Relaxed surfaces of Be2GeSiP4 (I-4)

Miller indices refer to the conventional cell with roughly a = 5.1 Å, c = 10.3 Å. A slab's termination, or an adsorbate's site, needn't be the most stable one. Unless it was free, the lattice is the bulk crystal's, which may come from another functional.

A (100) slab (8 Be, 4 Ge, 16 P and 4 Si atoms), relaxed in r2SCAN:
32
Lattice="5.1512 0 0 0 10.2957 0 0 0 24.4022" pbc="T T F"
P 1.939 1.62 7.032
P 3.519 3.275 7.089
Si 0.099 2.443 8.356
Ge 3.002 10.131 8.352
Be 2.857 4.72 8.51
Be 4.616 8.365 8.717
P 3.755 6.504 9.425
P 1.318 3.869 9.6
P 1.235 9.118 9.603
P 4.018 1.283 9.855
Be 2.641 2.59 10.893
Ge 5.114 5.211 10.888
Si 2.475 7.744 10.884
Be 0.072 0.008 10.997
P 1.326 1.348 12.115
P 3.776 3.842 12.241
P 3.95 8.99 12.162
P 1.25 6.496 12.287
Be 2.504 5.156 13.405
Ge 2.613 0.063 13.514
Si 0.101 2.596 13.518
Be 5.086 7.738 13.509
P 3.709 6.431 14.547
P 1.34 3.971 14.799
P 1.258 9.017 14.802
P 3.972 1.356 14.977
Be 3.111 3.218 15.685
Be 4.87 9.868 15.892
Si 2.477 7.59 16.046
Ge 4.725 4.983 16.05
P 4.208 8.422 17.314
P 0.637 6.767 17.37

A (100) slab with CO added as an adsorbate (16 Be, 1 C, 8 Ge, 1 O, 32 P and 8 Si atoms), relaxed in r2SCAN with the first 36 atoms held:
66
Lattice="-10.3025 0 0 -5.1512 -10.2957 0 0 0 24.4022" pbc="T T F"
P -13.515 -8.676 5.782
P -8.364 -8.676 5.782
P -11.935 -7.021 5.839
P -6.783 -7.021 5.839
Si -10.203 -7.853 7.106
Si -5.052 -7.853 7.106
Ge -7.301 -0.165 7.102
Ge -2.15 -0.165 7.102
Be -12.597 -5.575 7.26
Be -7.445 -5.575 7.26
Be -10.838 -1.93 7.467
Be -5.686 -1.93 7.467
P -11.699 -3.792 8.175
P -6.548 -3.792 8.175
P -8.985 -6.426 8.35
P -3.833 -6.426 8.35
P -9.067 -1.177 8.353
P -3.916 -1.177 8.353
P -11.436 -9.013 8.605
P -6.285 -9.013 8.605
Be -12.813 -7.706 9.643
Be -7.661 -7.706 9.643
Ge -10.34 -5.084 9.638
Ge -5.188 -5.084 9.638
Si -7.828 -2.552 9.634
Si -2.677 -2.552 9.634
Be -15.382 -10.287 9.747
Be -10.23 -10.287 9.747
P -14.128 -8.947 10.865
P -8.977 -8.947 10.865
P -6.352 -1.306 10.912
P -1.201 -1.306 10.912
P -11.677 -6.454 10.991
P -6.526 -6.454 10.991
P -9.053 -3.799 11.037
P -3.901 -3.799 11.037
Be -2.645 -5.137 12.144
Be -7.801 -5.14 12.154
Ge -12.84 -10.233 12.264
Ge -7.688 -10.231 12.262
Si -10.212 -7.704 12.27
Si -5.045 -7.696 12.269
Be -10.365 -2.559 12.261
Be -5.216 -2.56 12.258
P -11.752 -3.868 13.291
P -6.592 -3.869 13.295
P -3.785 -6.319 13.532
P -3.89 -1.28 13.548
P -8.965 -6.337 13.55
P -9.041 -1.28 13.552
P -11.479 -8.948 13.727
P -6.326 -8.94 13.727
Be -7.185 -7.079 14.435
Be -12.453 -7.206 14.641
Be -5.435 -0.434 14.63
Be -0.282 -0.43 14.638
Ge -10.714 -5.298 14.789
Ge -5.561 -5.324 14.781
Si -7.819 -2.707 14.796
Si -2.672 -2.705 14.793
P -9.654 -3.521 16.115
P -4.506 -3.537 16.11
P -6.085 -1.878 16.061
P -0.942 -1.872 16.063
C -12.719 -7.343 16.333
O -12.863 -7.354 17.456

A (100) slab with CO added as an adsorbate (16 Be, 1 C, 8 Ge, 1 O, 32 P and 8 Si atoms), relaxed in r2SCAN with the first 36 atoms held:
66
Lattice="-10.3025 0 0 -5.1512 -10.2957 0 0 0 24.4022" pbc="T T F"
P -13.515 -8.676 5.782
P -8.364 -8.676 5.782
P -11.935 -7.021 5.839
P -6.783 -7.021 5.839
Si -10.203 -7.853 7.106
Si -5.052 -7.853 7.106
Ge -7.301 -0.165 7.102
Ge -2.15 -0.165 7.102
Be -12.597 -5.575 7.26
Be -7.445 -5.575 7.26
Be -10.838 -1.93 7.467
Be -5.686 -1.93 7.467
P -11.699 -3.792 8.175
P -6.548 -3.792 8.175
P -8.985 -6.426 8.35
P -3.833 -6.426 8.35
P -9.067 -1.177 8.353
P -3.916 -1.177 8.353
P -11.436 -9.013 8.605
P -6.285 -9.013 8.605
Be -12.813 -7.706 9.643
Be -7.661 -7.706 9.643
Ge -10.34 -5.084 9.638
Ge -5.188 -5.084 9.638
Si -7.828 -2.552 9.634
Si -2.677 -2.552 9.634
Be -15.382 -10.287 9.747
Be -10.23 -10.287 9.747
P -14.128 -8.947 10.865
P -8.977 -8.947 10.865
P -6.352 -1.306 10.912
P -1.201 -1.306 10.912
P -11.677 -6.454 10.991
P -6.526 -6.454 10.991
P -9.053 -3.799 11.037
P -3.901 -3.799 11.037
Be -7.798 -5.142 12.144
Be -2.656 -5.126 12.183
Be -10.346 -2.554 12.226
Ge -12.829 -10.224 12.252
Ge -7.696 -10.245 12.266
Si -10.212 -7.704 12.265
Si -5.047 -7.684 12.277
Be -5.212 -2.569 12.277
P -11.678 -3.862 13.272
P -6.623 -3.856 13.313
P -8.972 -6.328 13.519
P -9.06 -1.264 13.495
P -3.848 -6.299 13.605
P -3.873 -1.305 13.598
P -6.332 -8.953 13.713
P -11.484 -8.946 13.734
Be -7.262 -7.149 14.401
Be -12.356 -7.072 14.454
Be -0.212 -0.374 14.639
Be -5.442 -0.464 14.656
Ge -5.764 -5.396 14.812
Ge -10.734 -5.326 14.811
Si -7.905 -2.693 14.768
Si -2.441 -2.608 14.772
C -3.454 -3.775 15.949
P -9.64 -3.538 16.116
P -11.112 -1.791 16.099
P -6.315 -1.789 16.084
O -2.781 -4.692 16.404
P -5.239 -3.728 16.539

A (100) slab with CO added as an adsorbate (16 Be, 1 C, 8 Ge, 1 O, 32 P and 8 Si atoms), relaxed in r2SCAN with the first 36 atoms held:
66
Lattice="-10.3025 0 0 -5.1512 -10.2957 0 0 0 24.4022" pbc="T T F"
P -13.515 -8.676 5.782
P -8.364 -8.676 5.782
P -11.935 -7.021 5.839
P -6.783 -7.021 5.839
Si -10.203 -7.853 7.106
Si -5.052 -7.853 7.106
Ge -7.301 -0.165 7.102
Ge -2.15 -0.165 7.102
Be -12.597 -5.575 7.26
Be -7.445 -5.575 7.26
Be -10.838 -1.93 7.467
Be -5.686 -1.93 7.467
P -11.699 -3.792 8.175
P -6.548 -3.792 8.175
P -8.985 -6.426 8.35
P -3.833 -6.426 8.35
P -9.067 -1.177 8.353
P -3.916 -1.177 8.353
P -11.436 -9.013 8.605
P -6.285 -9.013 8.605
Be -12.813 -7.706 9.643
Be -7.661 -7.706 9.643
Ge -10.34 -5.084 9.638
Ge -5.188 -5.084 9.638
Si -7.828 -2.552 9.634
Si -2.677 -2.552 9.634
Be -15.382 -10.287 9.747
Be -10.23 -10.287 9.747
P -14.128 -8.947 10.865
P -8.977 -8.947 10.865
P -6.352 -1.306 10.912
P -1.201 -1.306 10.912
P -11.677 -6.454 10.991
P -6.526 -6.454 10.991
P -9.053 -3.799 11.037
P -3.901 -3.799 11.037
Be -2.645 -5.138 12.147
Be -7.802 -5.142 12.155
Ge -12.838 -10.23 12.265
Ge -7.689 -10.233 12.261
Si -10.208 -7.701 12.271
Si -5.043 -7.695 12.269
Be -10.369 -2.561 12.26
Be -5.216 -2.56 12.257
P -11.743 -3.873 13.294
P -6.591 -3.869 13.294
P -8.965 -6.331 13.55
P -3.78 -6.327 13.537
P -3.89 -1.281 13.548
P -9.039 -1.282 13.551
P -11.483 -8.938 13.731
P -6.327 -8.941 13.725
Be -7.189 -7.081 14.43
Be -12.424 -7.165 14.647
Be -5.437 -0.432 14.626
Be -0.29 -0.441 14.626
Ge -10.733 -5.323 14.795
Ge -5.56 -5.323 14.779
Si -7.824 -2.713 14.796
Si -2.671 -2.71 14.79
P -9.659 -3.534 16.111
P -4.507 -3.538 16.111
P -6.088 -1.879 16.057
P -0.94 -1.879 16.06
O -12.954 -7.603 16.316
C -13.339 -7.809 17.366

A (100) slab (16 Be, 8 Ge, 32 P and 8 Si atoms), relaxed in HSE06+D4 with the first 36 atoms held:
64
Lattice="-10.3025 0 0 -5.1512 -10.2957 0 0 0 24.4022" pbc="T T F"
P -13.515 -8.676 5.782
P -8.364 -8.676 5.782
P -11.935 -7.021 5.839
P -6.783 -7.021 5.839
Si -10.203 -7.853 7.106
Si -5.052 -7.853 7.106
Ge -7.301 -0.165 7.102
Ge -2.15 -0.165 7.102
Be -12.597 -5.575 7.26
Be -7.445 -5.575 7.26
Be -10.838 -1.93 7.467
Be -5.686 -1.93 7.467
P -11.699 -3.792 8.175
P -6.548 -3.792 8.175
P -8.985 -6.426 8.35
P -3.833 -6.426 8.35
P -9.067 -1.177 8.353
P -3.916 -1.177 8.353
P -11.436 -9.013 8.605
P -6.285 -9.013 8.605
Be -12.813 -7.706 9.643
Be -7.661 -7.706 9.643
Ge -10.34 -5.084 9.638
Ge -5.188 -5.084 9.638
Si -7.828 -2.552 9.634
Si -2.677 -2.552 9.634
Be -15.382 -10.287 9.747
Be -10.23 -10.287 9.747
P -14.128 -8.947 10.865
P -8.977 -8.947 10.865
P -6.352 -1.306 10.912
P -1.201 -1.306 10.912
P -11.677 -6.454 10.991
P -6.526 -6.454 10.991
P -9.053 -3.799 11.037
P -3.901 -3.799 11.037
Be -7.803 -5.145 12.117
Be -2.652 -5.145 12.117
Ge -12.836 -10.228 12.241
Ge -7.684 -10.228 12.241
Si -10.203 -7.7 12.245
Si -5.052 -7.7 12.245
Be -10.364 -2.554 12.232
Be -5.213 -2.554 12.232
P -11.749 -3.862 13.224
P -6.597 -3.862 13.224
P -8.956 -6.322 13.5
P -3.805 -6.322 13.5
P -9.049 -1.276 13.499
P -3.898 -1.276 13.499
P -11.483 -8.938 13.693
P -6.332 -8.938 13.693
Be -12.337 -7.067 14.385
Be -7.185 -7.067 14.385
Be -5.439 -0.434 14.579
Be -0.288 -0.434 14.579
Ge -10.728 -5.305 14.717
Ge -5.576 -5.305 14.717
Si -7.837 -2.717 14.717
Si -2.685 -2.717 14.717
P -9.672 -3.536 16.02
P -4.521 -3.536 16.02
P -6.102 -1.892 15.971
P -0.951 -1.892 15.971

A (100) slab with CO added as an adsorbate (16 Be, 1 C, 8 Ge, 1 O, 32 P and 8 Si atoms), relaxed in HSE06+D4 with the first 36 atoms held:
66
Lattice="-10.3025 0 0 -5.1512 -10.2957 0 0 0 24.4022" pbc="T T F"
P -13.515 -8.676 5.782
P -8.364 -8.676 5.782
P -11.935 -7.021 5.839
P -6.783 -7.021 5.839
Si -10.203 -7.853 7.106
Si -5.052 -7.853 7.106
Ge -7.301 -0.165 7.102
Ge -2.15 -0.165 7.102
Be -12.597 -5.575 7.26
Be -7.445 -5.575 7.26
Be -10.838 -1.93 7.467
Be -5.686 -1.93 7.467
P -11.699 -3.792 8.175
P -6.548 -3.792 8.175
P -8.985 -6.426 8.35
P -3.833 -6.426 8.35
P -9.067 -1.177 8.353
P -3.916 -1.177 8.353
P -11.436 -9.013 8.605
P -6.285 -9.013 8.605
Be -12.813 -7.706 9.643
Be -7.661 -7.706 9.643
Ge -10.34 -5.084 9.638
Ge -5.188 -5.084 9.638
Si -7.828 -2.552 9.634
Si -2.677 -2.552 9.634
Be -15.382 -10.287 9.747
Be -10.23 -10.287 9.747
P -14.128 -8.947 10.865
P -8.977 -8.947 10.865
P -6.352 -1.306 10.912
P -1.201 -1.306 10.912
P -11.677 -6.454 10.991
P -6.526 -6.454 10.991
P -9.053 -3.799 11.037
P -3.901 -3.799 11.037
Be -7.805 -5.144 12.118
Be -2.647 -5.139 12.105
Ge -12.835 -10.23 12.242
Ge -7.683 -10.228 12.24
Si -10.211 -7.703 12.249
Si -5.044 -7.693 12.247
Be -10.363 -2.556 12.234
Be -5.213 -2.557 12.231
P -11.755 -3.866 13.224
P -6.595 -3.866 13.226
P -8.957 -6.332 13.503
P -3.776 -6.314 13.483
P -9.046 -1.28 13.501
P -3.895 -1.28 13.497
P -11.479 -8.946 13.692
P -6.325 -8.938 13.691
Be -7.176 -7.069 14.383
Be -12.437 -7.188 14.577
Be -5.443 -0.442 14.567
Be -0.289 -0.439 14.574
Ge -10.717 -5.297 14.711
Ge -5.559 -5.316 14.699
Si -7.831 -2.719 14.72
Si -2.684 -2.717 14.717
P -9.665 -3.528 16.019
P -4.514 -3.545 16.014
P -6.094 -1.896 15.971
P -0.952 -1.889 15.974
C -12.738 -7.339 16.266
O -12.914 -7.362 17.376
